Relaxed point defects in Sr2TiHfO6 (Pc)

Each is one defect in a periodic cell, named by the atoms that it adds and removes. Nearby atoms may have rearranged, and its site needn't be the most stable one. Unless it was free, the lattice is the bulk crystal's, which may come from another functional.

O in place of one Ti atom (Hf8O49Sr16Ti7, charge -2), loosely relaxed in r2SCAN:
80
Lattice="8.0015 -5.6623 5.6663 8.0015 5.6623 5.6663 -0.0201 0 11.333" pbc="T T T"
O 1.955 -1.175 2.722
O 4.091 0.306 3.942
O 3.713 -2.601 4.427
O 1.929 1.184 5.635
O 6.052 1.726 5.61
O 5.918 -4.02 5.682
Sr 6.268 -1.607 5.672
Hf 4.01 1.415 5.669
Ti 7.967 1.406 5.721
O 8.8 -4.654 6.429
O 4.268 -0.29 6.76
O 8.036 5.441 6.757
O 7.8 0.079 7.021
O 8.142 2.795 7.089
O 8.065 -2.574 7.255
O 3.791 2.532 7.354
Sr 6.169 -4.21 8.224
O 1.916 -1.22 8.365
Sr 6.073 1.443 8.43
O 6.073 4.099 8.421
Hf 3.985 -1.404 8.472
O 9.916 -1.046 8.543
O 6.01 -1.591 8.634
Ti 8.007 -1.406 8.598
Sr 9.917 1.455 8.573
Ti 8.049 4.221 8.572
Sr 9.901 -4.204 8.709
O 4.028 0.316 9.61
O 12.2 0.26 9.568
O 7.874 -5.549 9.683
O 7.732 0.177 9.864
O 8.169 2.962 9.908
O 8.178 -2.703 10.014
O 3.815 -2.576 10.138
O 11.776 -2.588 10.114
Sr 14.147 -1.261 11.147
O 1.916 0.758 11.183
O 9.872 1.151 11.241
O 6.061 -4.067 11.289
Sr 6.102 -1.485 11.279
Hf 4.029 1.43 11.32
Hf 11.996 1.409 11.298
O 5.99 1.776 11.292
Sr 6.115 4.287 11.255
Ti 7.988 -4.242 11.409
Sr 9.92 -1.419 11.411
Ti 7.981 1.357 11.377
Sr 9.913 4.236 11.435
O 12.112 -0.331 12.377
O 4.306 -0.207 12.493
O 7.739 -0.003 12.64
O 8.141 2.769 12.686
O 8.094 -2.89 12.759
O 11.769 2.573 12.979
O 9.929 -1.071 13.984
O 5.97 3.886 14.022
Hf 11.979 -1.4 14.113
Sr 6.098 1.37 14.137
Hf 4.006 -1.391 14.151
Ti 8.031 -1.401 14.248
Sr 9.889 1.45 14.23
Ti 7.972 4.196 14.158
Sr 9.769 -4.297 14.334
Sr 6.167 -4.144 14.313
O 6.049 -1.597 14.278
O 12.168 0.308 15.219
O 8.265 -2.632 15.503
O 7.864 0.084 15.515
O 8.129 2.868 15.543
O 11.7 -2.559 15.798
O 9.922 1.241 16.949
Hf 12.015 1.388 16.952
Sr 9.825 -1.439 17.136
Sr 9.917 4.013 17.07
O 12.094 -0.314 18.048
O 15.85 -0.077 18.19
O 11.499 -3.064 18.57
O 11.853 2.608 18.605
Hf 11.96 -1.416 19.777
O 15.724 -0.067 20.887

O in place of one Ti atom (Hf8O49Sr16Ti7, charge -4), loosely relaxed in r2SCAN:
80
Lattice="8.0015 -5.6623 5.6663 8.0015 5.6623 5.6663 -0.0201 0 11.333" pbc="T T T"
O 1.943 -1.308 2.456
O 3.817 0.306 3.913
O 0.198 -0.116 4.469
O 6.052 1.516 5.352
Sr 5.976 4.191 5.437
Hf 3.98 1.41 5.637
O 5.892 -3.851 5.656
Sr 6.322 -1.504 5.665
Ti 7.988 1.412 5.688
O 4.218 -0.328 6.684
O 7.739 5.115 6.74
O 7.814 0.072 7.037
O 8.231 -2.562 7.096
O 7.911 2.721 7.051
O 4.196 2.583 7.298
O 7.865 -5.218 7.744
Sr 9.912 -4.181 8.329
Hf 3.98 -1.367 8.439
O 1.941 -1.135 8.376
O 6.046 -1.623 8.509
Ti 8.026 -1.478 8.483
O 9.978 -1.066 8.473
Sr 6.186 1.468 8.508
Sr 9.927 1.498 8.487
Ti 8.011 4.281 8.498
O 6.065 4.212 8.758
O 4.175 0.328 9.533
O 12.257 0.265 9.6
O 8.235 2.817 9.796
O 8.224 -2.83 9.857
O 7.837 0.018 9.926
O 11.606 3.052 10.041
O 11.792 -2.55 10.131
O 3.855 -2.5 10.157
O 6.064 -4.171 10.988
Sr 6.121 -1.49 11.22
O 6.083 1.761 11.168
Ti 7.994 -4.314 11.348
Sr 9.831 -1.421 11.285
O 9.902 1.126 11.314
Hf 3.988 1.418 11.278
Ti 7.984 1.413 11.29
Hf 11.995 1.444 11.275
Sr 6.181 4.26 11.327
O 2.089 1.06 11.35
Sr 9.923 4.268 11.396
O 9.942 -4.258 11.627
O 12.238 -0.249 12.44
O 4.401 -0.216 12.475
O 8.149 2.903 12.598
O 7.833 -2.718 12.651
O 7.754 0.125 12.715
O 3.868 2.588 12.962
O 11.722 2.584 12.99
O 9.948 -1.274 13.805
Sr 13.861 1.507 14.02
Hf 3.986 -1.394 14.11
Ti 8.001 -1.406 14.136
Hf 12 -1.404 14.116
Sr 6.026 1.357 14.095
Sr 9.802 1.381 14.088
O 6.023 3.936 14.109
Ti 7.96 4.234 14.178
Sr 9.817 -4.249 14.407
Sr 6.263 -4.117 14.437
O 6.021 -1.42 14.435
O 11.866 0.327 15.22
O 8.218 -2.674 15.381
O 7.82 5.515 15.402
O 8.176 2.81 15.482
O 8.119 0.023 15.551
O 11.689 -2.554 15.768
Sr 9.772 4.324 16.896
Sr 9.837 -1.404 16.991
Hf 11.999 1.437 16.953
O 9.948 1.376 17.148
O 12.135 -0.301 18.029
O 15.74 0.12 18.431
O 12.168 2.56 18.648
Hf 11.977 -1.377 19.756

O in place of one Ti atom (Hf8O49Sr16Ti7, charge -1, atomic moments summing to 0.9 μB), loosely relaxed in r2SCAN:
80
Lattice="8.0015 -5.6623 5.6663 8.0015 5.6623 5.6663 -0.0201 0 11.333" pbc="T T T"
O 0.095 -0.009 0.975
O 1.919 -1.125 2.647
O 4.086 0.303 3.939
O 3.704 -2.594 4.428
O 1.931 1.192 5.646
O 6.055 1.704 5.615
O 5.924 -4.038 5.688
Sr 6.25 -1.607 5.7
Hf 4.016 1.405 5.671
Ti 7.971 1.4 5.714
O 8.869 -4.602 6.341
O 4.239 -0.296 6.766
O 7.835 0.11 7.053
O 8.127 2.867 7.054
O 8.071 -2.579 7.252
O 3.812 2.526 7.357
Sr 6.13 -4.175 8.304
O 1.923 -1.227 8.394
Sr 6.067 1.417 8.425
O 6.084 4.115 8.388
Hf 3.989 -1.404 8.487
O 6.019 -1.554 8.612
Ti 8.003 -1.41 8.6
O 9.92 -1.067 8.568
Sr 9.919 1.422 8.572
Ti 8.038 4.185 8.598
Sr 9.906 -4.193 8.754
O 4.016 0.329 9.617
O 12.193 0.259 9.569
O 7.862 -5.561 9.689
O 7.736 0.163 9.885
O 8.178 2.957 9.896
O 8.149 -2.721 10.008
O 3.86 -2.585 10.143
O 11.802 -2.592 10.125
O 1.856 0.768 11.105
Sr 14.104 -1.323 11.174
O 6.059 -4.085 11.302
Sr 6.098 -1.498 11.307
O 9.872 1.149 11.253
Hf 11.995 1.405 11.305
Hf 4.077 1.457 11.315
O 6.002 1.8 11.296
Sr 6.122 4.314 11.289
Ti 7.982 -4.236 11.417
Sr 9.918 -1.417 11.402
Ti 7.994 1.342 11.393
Sr 9.926 4.239 11.456
O 12.095 -0.336 12.38
O 4.246 -0.22 12.452
O 8.091 -2.877 12.747
O 7.744 0.013 12.659
O 8.156 2.774 12.673
O 11.783 2.58 12.982
O 9.924 -1.097 13.99
O 5.977 3.895 14.009
Hf 3.985 -1.39 14.143
Hf 11.977 -1.4 14.115
Sr 9.804 -4.287 14.24
O 6.033 -1.604 14.233
Sr 6.107 1.374 14.169
Sr 9.896 1.428 14.211
Ti 7.974 4.184 14.167
Sr 6.175 -4.166 14.331
Ti 8.022 -1.41 14.257
O 12.171 0.297 15.227
O 8.249 -2.671 15.483
O 8.114 2.832 15.524
O 7.855 0.048 15.553
O 11.699 -2.556 15.801
O 9.92 1.249 16.936
Hf 12.013 1.376 16.964
Sr 9.945 3.971 17.041
Sr 9.828 -1.422 17.128
O 12.074 -0.329 18.057
O 15.862 -0.051 18.239
O 11.485 -3.077 18.572
O 11.827 2.595 18.61
Hf 11.958 -1.424 19.787
O 15.737 -0.105 20.946

O in place of one Ti atom (Hf8O49Sr16Ti7, charge -3, atomic moments summing to 0.9 μB), loosely relaxed in r2SCAN:
80
Lattice="8.0015 -5.6623 5.6663 8.0015 5.6623 5.6663 -0.0201 0 11.333" pbc="T T T"
O 1.923 -1.295 2.416
O 3.821 0.299 3.913
O 0.195 -0.106 4.342
O 6.058 1.49 5.37
Sr 5.966 4.141 5.471
O 5.882 -3.839 5.633
Hf 3.979 1.394 5.642
Sr 6.32 -1.498 5.693
Ti 7.997 1.419 5.685
O 7.766 5.326 6.534
O 4.206 -0.335 6.689
O 7.857 2.867 7.012
O 8.212 -2.547 7.106
O 7.854 0.145 7.079
O 4.188 2.585 7.291
O 7.869 -5.156 7.567
Sr 9.918 -4.184 8.371
Hf 3.984 -1.374 8.442
O 1.943 -1.16 8.385
O 6.05 -1.603 8.502
Ti 8.026 -1.473 8.512
O 9.973 -1.096 8.496
Sr 9.966 1.449 8.501
Sr 6.163 1.456 8.511
Ti 8.05 4.191 8.599
O 6.1 4.26 8.693
O 4.164 0.322 9.54
O 12.221 0.274 9.594
O 8.251 2.822 9.776
O 8.204 -2.833 9.868
O 7.835 0.016 9.946
O 11.568 3.056 10.042
O 11.806 -2.567 10.131
O 3.883 -2.509 10.158
O 6.067 -4.204 11.002
Sr 6.107 -1.507 11.234
O 6.098 1.764 11.161
Sr 9.857 -1.429 11.294
O 2.09 1.098 11.326
O 9.887 1.125 11.324
Hf 3.994 1.412 11.287
Hf 11.988 1.451 11.283
Sr 6.129 4.263 11.326
Ti 7.983 -4.278 11.375
Ti 7.973 1.355 11.356
Sr 9.915 4.289 11.425
O 9.936 -4.279 11.59
O 12.217 -0.254 12.429
O 4.395 -0.224 12.476
O 8.144 2.891 12.595
O 7.838 -2.759 12.654
O 7.744 0.108 12.743
O 3.864 2.585 12.969
O 11.734 2.574 13.003
O 9.944 -1.288 13.824
Hf 3.978 -1.402 14.117
Hf 11.999 -1.399 14.111
Sr 6.003 1.363 14.117
Sr 9.819 1.384 14.104
Sr 13.862 1.502 14.052
O 6.02 3.955 14.102
Ti 7.997 -1.415 14.179
Ti 7.957 4.211 14.173
Sr 9.816 -4.268 14.415
O 6.025 -1.427 14.44
Sr 6.252 -4.138 14.452
O 11.866 0.322 15.231
O 8.214 -2.688 15.391
O 7.833 5.515 15.383
O 8.159 2.796 15.469
O 8.132 0.015 15.589
O 11.761 -2.541 15.777
Sr 9.811 4.313 16.876
Sr 9.86 -1.46 17.004
Hf 11.992 1.434 16.963
O 9.941 1.442 17.16
O 12.094 -0.301 18.039
O 15.774 0.075 18.374
O 12.186 2.559 18.652
Hf 11.979 -1.384 19.768

Sr in place of one O atom (Hf8O47Sr17Ti8, charge +4), loosely relaxed in r2SCAN:
80
Lattice="8.0015 -5.6623 5.6663 8.0015 5.6623 5.6663 -0.0201 0 11.333" pbc="T T T"
Sr 2.032 1.024 3.212
O 4.153 0.17 4.046
O 3.89 -2.591 4.496
Sr 5.981 -1.334 5.578
O 1.929 1.368 5.64
Sr 5.993 4.083 5.622
Hf 4.02 1.393 5.689
O 6.09 1.401 5.717
O 6.085 -4.011 5.768
Ti 8.026 1.407 5.751
O 3.91 -0.281 6.814
Sr 9.068 -2.768 6.995
O 8.066 -0.174 6.971
O 8.049 2.808 7.022
O 8.114 -5.182 7.098
O 4.016 2.55 7.336
O 6.084 -1.519 8.245
O 6.122 4.309 8.322
Sr 1.989 1.393 8.444
Sr 6.111 -4.261 8.509
Hf 3.989 -1.415 8.495
Hf 11.941 -1.395 8.461
Sr 6.018 1.545 8.533
Sr 10.005 1.482 8.536
O 9.929 4.24 8.456
O 1.876 -1.315 8.613
O 9.88 -1.063 8.623
Ti 7.866 -1.114 8.746
Ti 8.002 4.169 8.655
O 8.119 -2.849 9.402
O 4.167 0.294 9.628
O 12.187 0.262 9.618
O 7.944 2.794 9.861
O 8.004 5.556 9.959
O 11.954 -2.641 10.1
O 7.635 0.034 10.064
O 4.038 -2.461 10.227
O 1.868 1.26 10.98
O 6.112 -4.145 11.21
O 9.881 1.284 11.218
Sr 9.92 -1.446 11.347
Hf 3.929 1.436 11.297
Hf 11.993 1.408 11.324
Sr 6.096 4.224 11.363
Sr 9.944 4.159 11.425
Ti 8 -4.338 11.484
Sr 6.012 -1.406 11.485
Ti 7.949 1.395 11.488
O 6.007 1.605 11.577
O 12.026 -0.33 12.362
O 3.975 -0.206 12.532
O 8.033 -2.824 12.655
O 8.158 2.862 12.706
O 7.958 0.04 12.787
O 11.814 2.544 13.023
O 5.996 3.982 13.975
O 6.077 -1.536 14.142
O 9.957 -1.418 14.096
Hf 12.06 -1.39 14.064
Sr 9.873 1.423 14.144
Hf 4.006 -1.465 14.153
Ti 8.004 -1.428 14.249
Sr 6.057 1.365 14.208
Ti 7.946 4.067 14.172
O 11.972 0.299 15.25
O 7.999 -0.032 15.522
O 7.957 2.754 15.514
O 8.042 -2.781 15.724
O 12.108 -2.528 15.789
Sr 10.241 -0.962 16.535
Ti 7.845 -4.52 16.697
O 9.955 1.45 16.919
Hf 12.056 1.49 16.941
Sr 9.92 4.219 17.015
O 12.1 -0.227 18.094
O 15.931 0.037 18.447
O 11.364 -3.013 18.579
O 12.004 2.546 18.663
Sr 14.01 1.382 19.715
O 15.619 -0.186 21.219

Sr in place of one O atom (Hf8O47Sr17Ti8, charge +5, atomic moments summing to 0.9 μB), loosely relaxed in r2SCAN:
80
Lattice="8.0015 -5.6623 5.6663 8.0015 5.6623 5.6663 -0.0201 0 11.333" pbc="T T T"
Sr 2.051 1.032 3.208
O 4.16 0.161 4.053
O 3.909 -2.6 4.493
Sr 5.971 -1.326 5.575
O 1.936 1.369 5.642
Sr 5.984 4.08 5.628
Hf 4.024 1.39 5.69
O 6.097 1.393 5.72
Ti 8.03 1.436 5.735
O 6.092 -4.015 5.778
O 3.917 -0.276 6.824
Sr 9.034 -2.764 7.001
O 8.074 -0.16 7.004
O 8.049 2.821 7.014
O 8.133 -5.194 7.085
O 4.024 2.557 7.328
O 6.09 -1.526 8.245
O 6.125 4.322 8.327
Sr 1.998 1.389 8.423
Sr 6.099 -4.266 8.523
Hf 3.979 -1.417 8.499
Sr 6.015 1.548 8.529
Sr 10.009 1.484 8.53
O 9.936 4.237 8.463
O 1.876 -1.325 8.614
O 9.858 -1.082 8.622
Ti 8.005 4.172 8.656
Ti 7.848 -1.096 8.756
O 8.124 -2.833 9.426
O 4.153 0.294 9.639
O 12.173 0.252 9.618
O 7.942 2.8 9.864
O 8.015 5.568 9.948
O 11.948 -2.652 10.084
O 7.624 0.046 10.072
O 4.046 -2.465 10.225
O 1.838 1.271 10.991
O 6.115 -4.157 11.208
O 9.878 1.292 11.221
Hf 3.953 1.445 11.304
Hf 11.981 1.403 11.324
Sr 9.923 -1.449 11.357
Sr 6.1 4.236 11.354
Sr 9.948 4.161 11.419
Ti 8.003 -4.337 11.482
Sr 6.009 -1.412 11.487
Ti 7.953 1.406 11.485
O 6.003 1.608 11.588
O 12.024 -0.329 12.365
O 3.958 -0.193 12.538
O 8.032 -2.82 12.647
O 8.156 2.865 12.704
O 7.964 0.042 12.792
O 11.826 2.544 13.022
O 5.993 3.977 13.968
O 6.084 -1.534 14.145
O 9.957 -1.432 14.098
Hf 12.064 -1.389 14.064
Sr 9.882 1.428 14.143
Hf 4.007 -1.467 14.156
Ti 8.012 -1.405 14.219
Sr 6.063 1.361 14.217
Ti 7.948 4.069 14.162
O 11.968 0.296 15.253
O 8.005 -0.052 15.536
O 7.956 2.744 15.511
O 8.045 -2.817 15.704
O 12.102 -2.536 15.788
Sr 10.243 -0.965 16.542
Ti 7.828 -4.53 16.68
O 9.955 1.45 16.927
Hf 12.059 1.488 16.941
Sr 9.926 4.201 17.012
O 12.089 -0.226 18.102
O 15.939 0.035 18.446
O 11.338 -3.001 18.565
O 12.008 2.552 18.658
Sr 14.005 1.378 19.707
Hf 11.938 -1.402 19.787
O 15.611 -0.2 21.214

Sr in place of one Hf atom (Hf7O48Sr17Ti8, charge -2), loosely relaxed in r2SCAN:
80
Lattice="8.0015 -5.6623 5.6663 8.0015 5.6623 5.6663 -0.0201 0 11.333" pbc="T T T"
O 1.923 -1.16 2.632
O 4.082 0.291 3.926
O 3.699 -2.582 4.493
O 6.031 -3.931 5.552
Sr 6.104 -1.405 5.639
O 1.926 1.318 5.593
O 6.067 1.518 5.615
Hf 3.995 1.411 5.654
Ti 8.005 1.42 5.738
Sr 6.107 4.203 5.677
Ti 7.969 -4.268 5.759
O 4.052 -0.365 6.651
O 8.159 -2.824 7.007
O 7.918 0.046 7.047
O 8.066 2.855 6.99
O 3.902 2.536 7.359
O 6.07 -1.639 8.376
Hf 3.996 -1.407 8.446
Sr 6.057 -4.231 8.455
O 1.906 -1.231 8.52
O 9.928 -1.221 8.497
Sr 6.158 1.451 8.517
Sr 9.846 -4.272 8.556
Ti 7.996 -1.427 8.57
Sr 9.955 1.384 8.592
O 6.067 4.043 8.584
Ti 8.021 4.237 8.575
O 4.179 0.319 9.298
O 12.171 0.295 9.593
O 8.075 -2.845 9.841
O 8.314 2.871 9.802
O 7.856 -0.069 9.868
O 3.918 -2.534 10.178
O 11.962 -2.466 10.296
O 6.278 1.814 11.093
O 1.704 1.023 11.177
O 6.056 -4.136 11.294
Sr 6.138 -1.488 11.286
O 9.947 1.099 11.26
Sr 4.001 1.418 11.329
Hf 11.994 1.412 11.304
Sr 6.071 4.275 11.29
Ti 7.995 -4.261 11.415
Sr 9.909 -1.429 11.367
Ti 8.014 1.418 11.439
Sr 9.897 4.272 11.397
O 4.238 -0.598 12.399
O 12.248 -0.257 12.429
O 8.044 -2.805 12.656
O 7.74 0.053 12.729
O 15.725 0.056 12.746
O 8.221 2.833 12.696
O 11.799 2.519 12.997
O 3.787 2.47 13.347
O 9.901 -1.159 13.927
O 6.054 4.032 14.008
Hf 3.979 -1.431 14.137
Hf 11.979 -1.389 14.141
Sr 6.1 -4.22 14.179
Ti 7.996 -1.421 14.236
Sr 6.049 1.431 14.177
Sr 9.878 1.418 14.2
Ti 7.969 4.245 14.245
Sr 9.952 -4.256 14.272
O 6.054 -1.629 14.297
O 12.089 0.377 15.215
O 8.193 -2.805 15.488
O 8.049 2.82 15.515
O 7.928 -0.025 15.556
O 15.924 -0.029 15.566
O 11.661 -2.28 15.831
O 9.917 1.309 16.926
Hf 11.988 1.408 16.986
Sr 9.93 4.22 17.047
Sr 9.84 -1.356 17.081
O 12.053 -0.327 18.074
O 15.922 0.046 18.384
O 11.885 2.435 18.74
Hf 11.987 -1.439 19.82
O 15.701 -0.066 21.185

Sr in place of one Hf atom (Hf7O48Sr17Ti8, charge -1, atomic moments summing to 0.9 μB), loosely relaxed in r2SCAN:
80
Lattice="8.0015 -5.6623 5.6663 8.0015 5.6623 5.6663 -0.0201 0 11.333" pbc="T T T"
O 1.923 -1.184 2.635
O 4.078 0.27 3.946
O 3.728 -2.566 4.523
O 6.03 -3.953 5.56
Sr 6.11 -1.413 5.641
O 1.929 1.314 5.602
O 6.063 1.518 5.607
Hf 3.995 1.403 5.655
Ti 8.002 1.423 5.738
Sr 6.116 4.196 5.68
Ti 7.971 -4.26 5.755
O 4.059 -0.343 6.718
O 8.139 -2.817 7.004
O 8.055 2.857 6.998
O 7.911 0.053 7.052
O 3.909 2.555 7.331
O 6.062 -1.629 8.397
Sr 6.081 -4.237 8.48
Hf 3.988 -1.451 8.47
O 1.914 -1.244 8.522
O 9.94 -1.232 8.463
Sr 6.173 1.467 8.505
Sr 9.826 -4.29 8.577
Ti 7.996 -1.426 8.569
Sr 9.929 1.392 8.579
O 6.066 4.063 8.574
Ti 8.019 4.243 8.571
O 4.156 0.362 9.306
O 12.168 0.299 9.58
O 8.08 -2.848 9.837
O 8.288 2.867 9.799
O 7.876 -0.068 9.868
O 3.923 -2.514 10.208
O 11.942 -2.504 10.217
O 6.27 1.79 11.096
O 1.712 1.05 11.185
O 6.056 -4.149 11.289
Sr 6.148 -1.492 11.304
O 9.948 1.119 11.255
Sr 4.001 1.415 11.338
Hf 11.993 1.415 11.306
Sr 6.099 4.269 11.282
Ti 7.995 -4.258 11.413
Sr 9.895 -1.425 11.362
Ti 8.016 1.424 11.434
Sr 9.885 4.279 11.382
O 4.207 -0.606 12.396
O 12.216 -0.281 12.394
O 7.931 -5.612 12.723
O 8.043 -2.807 12.664
O 7.765 0.059 12.729
O 15.747 0.057 12.743
O 8.213 2.84 12.691
O 11.812 2.519 13.019
O 3.831 2.424 13.368
O 9.9 -1.181 13.936
O 6.05 4.051 13.997
Hf 3.982 -1.441 14.138
Hf 11.981 -1.383 14.146
Sr 6.121 -4.202 14.179
Ti 7.996 -1.415 14.231
Sr 6.081 1.423 14.209
Sr 9.86 1.403 14.21
Ti 7.971 4.247 14.245
Sr 9.929 -4.246 14.25
O 6.058 -1.608 14.271
O 12.072 0.392 15.198
O 8.172 -2.809 15.482
O 8.037 2.816 15.509
O 7.932 -0.023 15.558
O 15.936 -0.026 15.566
O 11.669 -2.29 15.833
O 9.917 1.317 16.938
Hf 11.988 1.408 16.985
Sr 9.906 4.227 17.042
Sr 9.815 -1.347 17.05
O 12.047 -0.363 18.039
O 11.899 2.41 18.759
Hf 11.995 -1.376 19.81
O 15.714 -0.064 21.19

Sr in place of one Ti atom (Hf8O48Sr17Ti7, charge -2), loosely relaxed in r2SCAN:
80
Lattice="8.0015 -5.6623 5.6663 8.0015 5.6623 5.6663 -0.0201 0 11.333" pbc="T T T"
O 1.925 -1.328 2.487
O 3.839 0.272 3.957
O 0.165 -0.111 4.343
O 6.051 1.418 5.403
O 5.828 -3.637 5.547
Hf 3.984 1.413 5.639
Sr 6.03 4.131 5.613
Sr 6.177 -1.288 5.71
Ti 7.991 1.418 5.734
O 4.086 -0.292 6.758
O 7.857 2.878 6.938
O 8.351 -2.485 7.091
O 7.849 0.15 7.115
O 4.162 2.561 7.319
O 6.068 -1.67 8.446
Sr 9.85 -4.304 8.521
Hf 3.997 -1.41 8.481
Ti 8.025 -1.444 8.544
O 1.926 -1.178 8.496
Sr 2.059 1.411 8.538
O 9.975 -1.047 8.59
Sr 6.205 1.505 8.564
Sr 9.966 1.479 8.556
Ti 7.985 4.295 8.579
O 6.021 4.091 8.863
O 12.263 0.242 9.646
O 4.337 0.271 9.579
O 8.178 -2.866 9.811
O 8.214 2.729 9.836
O 7.806 -0.023 9.976
O 11.524 3.042 10.063
O 11.861 -2.552 10.176
O 3.893 -2.521 10.204
O 6.055 -4.238 11.043
Sr 6.081 -1.432 11.225
O 2.171 0.775 11.168
Sr 9.82 -1.422 11.275
Hf 4.006 1.393 11.311
Ti 7.99 1.411 11.314
Hf 11.976 1.445 11.305
O 6.078 1.74 11.295
Ti 7.968 -4.237 11.422
O 9.909 1.094 11.358
Sr 6.172 4.258 11.384
Sr 9.896 4.294 11.425
O 9.931 -4.241 11.512
O 7.815 -2.729 12.542
O 12.358 -0.199 12.523
O 4.406 -0.202 12.556
O 8.186 2.89 12.617
O 7.769 0.09 12.771
O 15.596 -0.066 13.036
O 11.75 2.549 13.041
O 3.654 2.577 12.967
O 9.959 -1.269 13.78
O 6.006 3.855 14.005
Hf 3.97 -1.416 14.146
Hf 11.992 -1.415 14.147
Sr 6.006 1.327 14.089
Sr 9.822 1.341 14.068
Sr 13.914 1.395 14.128
Sr 6.162 -4.152 14.245
Ti 8.01 -1.371 14.17
Ti 7.953 4.139 14.19
O 6.04 -1.466 14.458
O 8.31 -2.842 15.175
O 11.832 0.276 15.299
O 8.149 2.701 15.442
O 7.604 5.349 15.49
O 8.143 -0.09 15.618
O 11.64 -2.614 15.773
Sr 9.807 4.101 16.939
Sr 8.003 -4.252 17.001
Sr 9.972 -1.268 17.044
Hf 12.009 1.425 16.982
O 9.941 1.41 17.19
O 12.13 -0.278 18.099
O 15.828 0.099 18.424
O 12.153 2.555 18.67
Hf 11.983 -1.415 19.806

Sr in place of one Ti atom (Hf8O48Sr17Ti7, charge -1, atomic moments summing to 0.9 μB), loosely relaxed in r2SCAN:
80
Lattice="8.0015 -5.6623 5.6663 8.0015 5.6623 5.6663 -0.0201 0 11.333" pbc="T T T"
O 1.932 -1.342 2.509
O 3.855 0.269 3.96
O 6.054 1.422 5.421
O 5.846 -3.624 5.515
Hf 3.985 1.414 5.644
Sr 6.034 4.107 5.618
Sr 6.176 -1.256 5.709
Ti 7.991 1.421 5.735
O 4.076 -0.291 6.772
O 7.87 2.879 6.947
O 8.328 -2.49 7.086
O 7.859 0.156 7.121
O 4.146 2.563 7.324
O 6.058 -1.626 8.448
Hf 3.986 -1.422 8.481
Ti 8.03 -1.438 8.543
O 1.922 -1.196 8.495
Sr 2.053 1.408 8.498
Sr 9.965 1.473 8.537
Sr 9.834 -4.307 8.554
O 9.965 -1.051 8.598
Sr 6.184 1.492 8.55
Ti 7.991 4.288 8.579
O 6.03 4.09 8.839
O 12.271 0.242 9.646
O 4.275 0.273 9.609
O 8.144 -2.87 9.809
O 8.208 2.72 9.832
O 7.801 -0.022 9.979
O 8.154 5.543 10.013
O 11.576 3.043 10.093
O 11.868 -2.555 10.175
O 3.899 -2.533 10.198
O 6.056 -4.248 11.071
O 2.159 0.777 11.137
Sr 6.077 -1.446 11.243
Sr 9.817 -1.445 11.277
O 9.92 1.085 11.341
Hf 4.038 1.431 11.327
Ti 7.996 1.413 11.313
Hf 11.959 1.413 11.309
O 6.069 1.75 11.295
Ti 7.972 -4.238 11.417
Sr 6.177 4.279 11.374
Sr 9.895 4.301 11.419
O 9.929 -4.243 11.485
O 7.831 -2.737 12.55
O 4.374 -0.199 12.541
O 12.366 -0.203 12.516
O 8.184 2.882 12.609
O 7.78 0.093 12.762
O 15.628 -0.053 13.036
O 11.772 2.543 13.031
O 3.629 2.572 12.971
O 9.965 -1.263 13.781
O 6.003 3.859 13.985
Hf 3.982 -1.414 14.143
Sr 6.034 1.331 14.12
Sr 9.82 1.354 14.099
Sr 6.15 -4.154 14.207
Ti 8.014 -1.364 14.17
Hf 11.998 -1.416 14.151
Sr 13.947 1.405 14.165
Ti 7.95 4.144 14.185
O 6.048 -1.475 14.433
O 8.328 -2.83 15.183
O 11.847 0.28 15.294
O 8.128 2.707 15.447
O 7.599 5.355 15.48
O 8.127 -0.082 15.613
O 11.652 -2.603 15.791
Sr 9.815 4.073 16.945
Sr 8.002 -4.249 16.991
Sr 9.955 -1.257 17.041
Hf 12.006 1.419 16.989
O 9.936 1.405 17.167
O 12.117 -0.287 18.104
O 15.846 0.101 18.431
O 12.132 2.559 18.672
Hf 11.976 -1.415 19.812

Hf in place of one O atom (Hf9O47Sr16Ti8, charge +4), loosely relaxed in r2SCAN:
80
Lattice="8.0015 -5.6623 5.6663 8.0015 5.6623 5.6663 -0.0201 0 11.333" pbc="T T T"
Sr 2.076 0.751 3.481
O 4.216 0.09 4.131
O 4.151 -2.645 4.469
O 6.084 1.59 5.539
Sr 6.065 -1.326 5.576
Sr 5.989 4.219 5.633
Hf 4.062 1.426 5.725
O 1.935 1.265 5.804
Ti 7.993 1.554 5.753
O 4.153 -0.245 6.879
O 7.998 3.061 6.923
O 8.367 -4.897 7.164
O 7.766 0.264 7.173
Hf 9.408 -3.13 7.337
O 4.061 2.556 7.377
O 9.871 -1.205 7.992
Sr 6.182 -4.241 8.464
Hf 3.953 -1.428 8.514
Ti 7.856 -1.111 8.503
Sr 9.929 1.437 8.487
O 6.044 -1.448 8.612
Sr 5.918 1.44 8.579
O 9.931 4.086 8.582
Ti 7.964 4.096 8.659
O 8.348 -2.932 9.112
O 11.88 0.208 9.624
O 3.855 0.287 9.682
O 7.808 2.688 9.777
O 8.048 -0.09 10.04
O 8.027 5.467 10.046
O 11.792 -2.633 10.12
O 3.905 -2.496 10.234
O 6.101 -4.147 11.082
Sr 9.889 -1.46 11.346
Hf 3.957 1.449 11.315
Hf 11.953 1.393 11.334
O 9.894 1.547 11.267
Sr 6.021 -1.403 11.359
O 6.006 1.348 11.449
O 14.045 1.286 11.361
Ti 7.978 1.378 11.445
Sr 6.139 4.23 11.364
Ti 7.959 -4.36 11.522
Sr 10 4.114 11.473
O 11.888 -0.325 12.405
O 7.991 -2.738 12.451
O 3.791 -0.221 12.525
O 7.969 2.91 12.65
O 8.095 0.094 12.794
O 11.954 2.553 13.017
O 3.526 2.49 13.068
O 6.065 -1.351 13.932
O 14.116 -1.2 13.988
O 9.888 4.28 14.038
Sr 9.908 -4.223 14.124
O 9.923 -1.557 14.145
Hf 4.051 -1.494 14.123
Hf 12.039 -1.384 14.118
Sr 9.897 1.444 14.141
Ti 7.981 -1.397 14.154
Sr 6.082 1.357 14.217
O 5.991 4.097 14.199
Ti 7.971 4.131 14.208
O 7.74 -2.984 15.279
O 11.831 0.283 15.274
O 8.072 2.734 15.451
O 7.971 -0.13 15.567
O 8.019 5.476 15.688
O 12.234 -2.524 15.83
Sr 10.073 -1.066 16.648
Ti 7.83 -4.264 16.663
O 9.863 -3.768 16.754
Hf 12.036 1.443 16.943
Sr 9.898 4.249 17.032
O 9.907 1.416 17.069
O 12.205 -0.265 18.095
O 15.809 0.117 18.555
O 12.018 2.506 18.67
Hf 11.941 -1.419 19.784
Sr 13.899 1.337 19.78
